Relaxed structures from a DFT study of RuO4 adsorbed on Al-terminated RuAl(100) precovered with 22.3 Ru per nm²

They can include metastable forms and reference structures, such as a clean host or a free molecule. Learned potentials proposed many of the starting structures, and made any amorphous part.

A slab (Al48O4Ru61, net moment 4.3 μB), relaxed in rev-vdW-DF2 with the first 48 atoms held:
113
Lattice="10.7907 0 0 -4.1503 9.9606 0 0 0 27.5" pbc="T T F"
Al 0 0 6
Al 4.15 0.83 6
Al 8.3 1.66 6
Al 1.66 2.49 6
Al 5.81 3.32 6
Al -0.83 4.15 6
Al 3.32 4.98 6
Al 7.471 5.81 6
Al 0.83 6.64 6
Al 4.98 7.471 6
Al -1.66 8.3 6
Al 2.49 9.131 6
Ru 2.075 0.415 7.496
Ru 6.225 1.245 7.496
Ru -0.415 2.075 7.496
Ru 3.735 2.905 7.496
Ru 7.886 3.735 7.496
Ru 1.245 4.565 7.496
Ru 5.395 5.395 7.496
Ru -1.245 6.225 7.496
Ru 2.905 7.056 7.496
Ru 7.055 7.886 7.496
Ru 0.415 8.716 7.496
Ru 4.565 9.546 7.496
Al 0 0 8.993
Al 4.15 0.83 8.993
Al 8.3 1.66 8.993
Al 1.66 2.49 8.993
Al 5.81 3.32 8.993
Al -0.83 4.15 8.993
Al 3.32 4.98 8.993
Al 7.471 5.81 8.993
Al 0.83 6.64 8.993
Al 4.98 7.471 8.993
Al -1.66 8.3 8.993
Al 2.49 9.131 8.993
Ru 2.075 0.415 10.489
Ru 6.225 1.245 10.489
Ru -0.415 2.075 10.489
Ru 3.735 2.905 10.489
Ru 7.886 3.735 10.489
Ru 1.245 4.565 10.489
Ru 5.395 5.395 10.489
Ru -1.245 6.225 10.489
Ru 2.905 7.056 10.489
Ru 7.055 7.886 10.489
Ru 0.415 8.716 10.489
Ru 4.565 9.546 10.489
Al 0.003 0.005 11.974
Al 4.134 0.838 11.986
Al 8.303 1.659 11.973
Al 1.673 2.479 11.986
Al 5.806 3.32 11.974
Al -0.81 4.135 11.964
Al 3.321 4.977 11.974
Al 7.476 5.805 11.952
Al 0.832 6.642 11.972
Al 4.972 7.475 11.953
Al -1.659 8.307 11.974
Al 2.472 9.141 11.964
Ru 2.066 0.411 13.54
Ru 6.209 1.247 13.493
Ru -0.394 2.06 13.506
Ru 3.738 2.91 13.537
Ru 7.916 3.732 13.461
Ru 1.266 4.548 13.5
Ru 5.402 5.417 13.46
Ru -1.234 6.198 13.46
Ru 2.9 7.087 13.469
Ru 7.035 7.876 13.453
Ru 0.403 8.733 13.504
Ru 4.537 9.543 13.468
Al 5.87 3.356 14.841
Al 7.484 5.81 14.848
Al 0.84 6.64 14.85
Al -1.701 8.232 14.842
Al 8.3 1.646 14.878
Al -0.782 4.115 14.901
Al 3.347 5.057 14.863
Al 4.953 7.503 14.907
Al 2.462 9.162 14.937
Al 6.57 9.902 14.89
Al 4.143 0.841 14.961
Al 1.677 2.478 14.977
Ru 1.933 0.149 16.537
Ru 3.925 3.155 16.544
Ru 7.938 3.753 16.49
Ru 5.458 5.439 16.493
Ru -1.21 6.169 16.486
Ru 0.288 8.572 16.518
Ru 6.299 1.408 16.568
Ru -0.486 1.929 16.556
Ru 1.374 4.704 16.554
Ru 2.86 7.118 16.588
Ru 7.023 7.81 16.555
Ru 4.489 9.574 16.584
Ru 4.036 0.9 17.635
Ru 1.783 2.433 17.633
Ru -0.745 4.13 17.928
Ru 7.533 5.753 18.021
Ru 2.275 9.203 18.017
Ru 8.28 1.799 18.114
Ru 5.928 3.533 18.082
Ru 3.443 5.078 18.067
Ru 0.747 6.613 18.071
Ru 4.969 7.389 18.074
Ru -1.704 8.099 18.071
Ru 6.624 9.838 18.098
Ru 4.448 9.532 19.741
O 2.52 9.238 19.812
O 8.295 1.511 19.902
O 4.815 7.633 19.874
O 6.385 9.866 19.887

A slab (Al48O4Ru61, net moment 6.9 μB), relaxed in rev-vdW-DF2 with the first 48 atoms held:
113
Lattice="10.7907 0 0 -4.1503 9.9606 0 0 0 27.5" pbc="T T F"
Al 0 0 6
Al 4.15 0.83 6
Al 8.3 1.66 6
Al 1.66 2.49 6
Al 5.81 3.32 6
Al -0.83 4.15 6
Al 3.32 4.98 6
Al 7.471 5.81 6
Al 0.83 6.64 6
Al 4.98 7.471 6
Al -1.66 8.3 6
Al 2.49 9.131 6
Ru 2.075 0.415 7.496
Ru 6.225 1.245 7.496
Ru -0.415 2.075 7.496
Ru 3.735 2.905 7.496
Ru 7.886 3.735 7.496
Ru 1.245 4.565 7.496
Ru 5.395 5.395 7.496
Ru -1.245 6.225 7.496
Ru 2.905 7.056 7.496
Ru 7.055 7.886 7.496
Ru 0.415 8.716 7.496
Ru 4.565 9.546 7.496
Al 0 0 8.993
Al 4.15 0.83 8.993
Al 8.3 1.66 8.993
Al 1.66 2.49 8.993
Al 5.81 3.32 8.993
Al -0.83 4.15 8.993
Al 3.32 4.98 8.993
Al 7.471 5.81 8.993
Al 0.83 6.64 8.993
Al 4.98 7.471 8.993
Al -1.66 8.3 8.993
Al 2.49 9.131 8.993
Ru 2.075 0.415 10.489
Ru 6.225 1.245 10.489
Ru -0.415 2.075 10.489
Ru 3.735 2.905 10.489
Ru 7.886 3.735 10.489
Ru 1.245 4.565 10.489
Ru 5.395 5.395 10.489
Ru -1.245 6.225 10.489
Ru 2.905 7.056 10.489
Ru 7.055 7.886 10.489
Ru 0.415 8.716 10.489
Ru 4.565 9.546 10.489
Al 0.002 0.001 11.971
Al 4.149 0.828 11.972
Al 8.3 1.662 11.971
Al 1.658 2.488 11.97
Al 5.812 3.323 11.972
Al -0.831 4.147 11.97
Al 3.321 4.983 11.97
Al 7.468 5.808 11.972
Al 0.833 6.642 11.97
Al 4.981 7.469 11.971
Al -1.659 8.303 11.972
Al 2.489 9.13 11.971
Ru 2.071 0.42 13.489
Ru 6.224 1.246 13.483
Ru -0.412 2.078 13.487
Ru 3.726 2.911 13.478
Ru 7.891 3.734 13.489
Ru 1.245 4.565 13.481
Ru 5.389 5.397 13.489
Ru -1.236 6.219 13.478
Ru 2.903 7.052 13.486
Ru 7.056 7.885 13.483
Ru 0.419 8.711 13.489
Ru 4.566 9.546 13.483
Al 10.784 0.007 14.895
Al 4.143 0.845 14.88
Al 8.31 1.656 14.893
Al 1.654 2.512 14.923
Al 5.793 3.322 14.88
Al -0.808 4.153 14.922
Al 3.298 4.977 14.922
Al 7.488 5.809 14.88
Al 0.836 6.619 14.921
Al 4.971 7.474 14.895
Al -1.653 8.286 14.88
Al 2.497 9.123 14.894
Ru 2.078 0.401 16.502
Ru 6.221 1.249 16.505
Ru 7.871 3.731 16.501
Ru 5.41 5.398 16.502
Ru 7.061 7.881 16.506
Ru 0.414 8.729 16.501
Ru 4.565 9.547 16.544
Ru -0.412 2.082 16.58
Ru 3.732 2.908 16.574
Ru 1.244 4.566 16.586
Ru -1.241 6.223 16.573
Ru 2.899 7.049 16.58
Ru 4.171 0.787 18.001
Ru 8.234 1.654 18.008
Ru 5.858 3.318 18.002
Ru 7.425 5.81 18.001
Ru 5.045 7.476 18.006
Ru -1.678 8.343 18.001
Ru 2.47 9.194 18.007
Ru 6.66 9.898 18.006
Ru 1.683 2.372 18.081
Ru -0.95 4.128 18.082
Ru 3.439 5.005 18.082
Ru 0.804 6.759 18.083
Ru 1.246 4.566 19.722
O 1.629 2.653 19.868
O -0.666 4.181 19.87
O 3.158 4.948 19.87
O 0.863 6.478 19.871

A slab (Al48O4Ru61), relaxed in rev-vdW-DF2 with the first 48 atoms held:
113
Lattice="10.7907 0 0 -4.1503 9.9606 0 0 0 27.5" pbc="T T F"
Al 0 0 6
Al 4.15 0.83 6
Al 8.3 1.66 6
Al 1.66 2.49 6
Al 5.81 3.32 6
Al -0.83 4.15 6
Al 3.32 4.98 6
Al 7.471 5.81 6
Al 0.83 6.64 6
Al 4.98 7.471 6
Al -1.66 8.3 6
Al 2.49 9.131 6
Ru 2.075 0.415 7.496
Ru 6.225 1.245 7.496
Ru -0.415 2.075 7.496
Ru 3.735 2.905 7.496
Ru 7.886 3.735 7.496
Ru 1.245 4.565 7.496
Ru 5.395 5.395 7.496
Ru -1.245 6.225 7.496
Ru 2.905 7.056 7.496
Ru 7.055 7.886 7.496
Ru 0.415 8.716 7.496
Ru 4.565 9.546 7.496
Al 0 0 8.993
Al 4.15 0.83 8.993
Al 8.3 1.66 8.993
Al 1.66 2.49 8.993
Al 5.81 3.32 8.993
Al -0.83 4.15 8.993
Al 3.32 4.98 8.993
Al 7.471 5.81 8.993
Al 0.83 6.64 8.993
Al 4.98 7.471 8.993
Al -1.66 8.3 8.993
Al 2.49 9.131 8.993
Ru 2.075 0.415 10.489
Ru 6.225 1.245 10.489
Ru -0.415 2.075 10.489
Ru 3.735 2.905 10.489
Ru 7.886 3.735 10.489
Ru 1.245 4.565 10.489
Ru 5.395 5.395 10.489
Ru -1.245 6.225 10.489
Ru 2.905 7.056 10.489
Ru 7.055 7.886 10.489
Ru 0.415 8.716 10.489
Ru 4.565 9.546 10.489
Al 10.759 0.029 11.966
Al 4.182 0.801 11.966
Al 8.307 1.669 11.995
Al 1.653 2.501 11.957
Al 5.85 3.302 11.966
Al -0.831 4.149 11.985
Al 3.307 4.983 11.957
Al 7.484 5.808 11.957
Al 0.83 6.641 11.985
Al 4.941 7.489 11.966
Al -1.653 8.289 11.957
Al 2.484 9.122 11.994
Ru 2.075 0.415 13.418
Ru 3.787 2.871 13.416
Ru 5.395 5.395 13.418
Ru 7.003 7.92 13.417
Ru 6.261 1.221 13.53
Ru -0.403 2.097 13.533
Ru 7.901 3.755 13.533
Ru 1.246 4.564 13.5
Ru -1.247 6.226 13.5
Ru 2.889 7.036 13.532
Ru 0.403 8.693 13.532
Ru 4.53 9.569 13.53
Al 1.776 2.46 14.801
Al 3.392 4.886 14.8
Al 7.398 5.905 14.8
Al -1.775 8.331 14.801
Al 10.774 0.02 14.878
Al 4.167 0.81 14.877
Al 5.835 3.312 14.877
Al 4.955 7.478 14.877
Al 8.339 1.718 15.006
Al -0.809 4.181 14.96
Al 0.809 6.609 14.96
Al 2.451 9.072 15.006
Ru 2.076 0.415 16.511
Ru -0.023 2.049 16.548
Ru 3.879 2.809 16.518
Ru 7.711 4.087 16.547
Ru 5.395 5.395 16.511
Ru 3.08 6.704 16.548
Ru 6.911 7.981 16.518
Ru 0.023 8.742 16.547
Ru 6.257 1.222 16.639
Ru 1.582 4.342 16.552
Ru -1.582 6.449 16.552
Ru 4.532 9.565 16.639
Ru -0.736 4.29 17.49
Ru 0.735 6.5 17.489
Ru 8.601 2.11 17.648
Ru 2.189 8.68 17.65
Ru 4.091 0.836 18.144
Ru 1.978 2.377 18.143
Ru 5.782 3.372 18.143
Ru 3.547 4.732 18.143
Ru 7.243 6.059 18.143
Ru 5.007 7.417 18.144
Ru -1.977 8.414 18.143
Ru -4.091 9.954 18.142
Ru 7.47 0.414 19.012
O 9.423 0.871 19.195
O 7.141 2.393 19.195
O 3.648 8.396 19.197
O 1.367 9.917 19.197
